Relaxed structures: InAs/In0.625Al0.375P0.6875Sb0.3125 on InAs(110)

Each layer is strained to the substrate's lattice, and an alloy is one quasirandom cell.

A superlattice of the two layers (Al12As32In52P22Sb10), relaxed in r2SCAN:
128
Lattice="8.6069 0 0 0 12.172 0 0 0 33.6902" pbc="T T T"
In 4.308 0.019 0.988
As 6.417 10.579 0.983
In 8.586 12.139 0.991
As 2.195 4.532 1.095
As 6.428 4.52 1.112
In 4.315 6.119 1.083
As 2.169 10.662 1.091
In 0.009 5.992 1.237
As 4.315 1.469 3.205
As 8.595 1.471 3.186
In 2.162 2.986 3.23
In 2.15 9.117 3.237
In 6.453 9.129 3.209
In 6.447 3.007 3.258
As 4.304 7.599 3.253
As 8.603 7.593 3.313
As 2.147 4.519 5.386
As 6.457 4.537 5.398
In 0.004 6.061 5.442
In 4.297 6.052 5.393
As 2.147 10.628 5.394
As 6.46 10.623 5.383
In 4.304 12.135 5.373
In -0.001 12.155 5.371
As 0 1.484 7.545
As 4.302 1.478 7.54
In 2.154 3.006 7.547
In 6.451 3 7.534
As 4.299 7.58 7.546
In 2.154 9.114 7.55
In 6.451 9.107 7.547
As 0.003 7.593 7.571
As 2.152 4.525 9.705
As 6.453 4.534 9.669
In 0.001 6.046 9.691
In 4.301 6.053 9.697
As 2.154 10.627 9.708
As 6.452 10.623 9.713
In 8.606 12.147 9.717
In 4.303 12.153 9.718
In 6.455 3.035 11.823
As 8.604 7.572 11.826
In 2.154 9.083 11.845
As 4.308 1.506 11.877
As 8.599 1.497 11.88
In 2.149 3.021 11.873
As 4.307 7.564 11.858
In 6.453 9.098 11.871
As 2.149 4.526 14.046
As 6.453 4.534 13.981
In 0.001 6.08 13.985
In 4.297 6.08 14.038
As 2.16 10.624 13.975
As 6.449 10.612 14.035
In 0.007 12.129 14.032
In 4.301 12.135 14.021
In 6.452 2.881 16.039
As 0.019 7.712 16.06
As 0.023 1.406 16.248
In 2.179 2.97 16.188
As 4.263 7.621 16.207
In 2.161 9.259 16.223
As 4.298 1.373 16.258
In 6.432 9.197 16.276
In 0.163 6.064 18.079
Al 4.139 6.051 18.096
P 2.258 4.581 18.192
Sb 6.371 4.612 18.184
P 2.151 10.944 18.221
Al 0.006 0.016 18.302
P 6.451 10.87 18.296
Al 4.298 12.167 18.328
Al 6.423 9.32 20.115
P 0.04 1.474 20.221
Sb 4.345 7.668 20.175
Sb 8.569 7.777 20.238
P 4.26 1.381 20.321
In 6.42 2.841 20.331
In 2.194 2.994 20.252
In 2.195 9.441 20.304
In 8.568 5.88 22.315
In 0.096 0.048 22.39
Al 4.183 0.128 22.377
P 6.427 4.416 22.362
P 2.179 4.499 22.363
Sb 6.316 10.69 22.388
P 2.29 10.886 22.396
In 4.344 6.016 22.452
P 4.274 1.383 24.426
In 6.435 2.829 24.367
In 2.187 2.961 24.439
Sb 8.543 7.778 24.375
In 2.292 9.323 24.436
P 0.033 1.48 24.521
P 4.341 7.676 24.503
Al 6.266 9.186 24.601
Al 4.161 6.136 26.323
Al 0.005 0.042 26.433
Al 4.291 0.028 26.448
P 2.315 4.596 26.427
P 6.414 10.824 26.413
P 2.163 10.98 26.437
Sb 6.355 4.615 26.477
In 0.186 6.014 26.482
Al 6.416 9.35 28.31
P 0.037 1.467 28.391
Sb 4.335 7.705 28.427
P 4.269 1.358 28.489
In 2.215 2.978 28.46
In 2.189 9.488 28.532
In 6.414 2.826 28.606
Sb 8.563 7.81 28.579
In 0.093 0.076 30.58
Al 4.19 0.141 30.568
P 6.431 4.432 30.618
P 2.18 4.5 30.558
In 8.578 5.867 30.614
Sb 6.328 10.707 30.59
In 4.342 5.993 30.661
P 2.285 10.899 30.655
P 4.282 1.495 32.547
In 2.163 2.989 32.642
In 2.308 9.2 32.599
P 0.012 1.56 32.665
In 6.437 2.944 32.682
P 4.377 7.632 32.683
Sb 8.55 7.671 32.726
Al 6.288 9.075 32.709
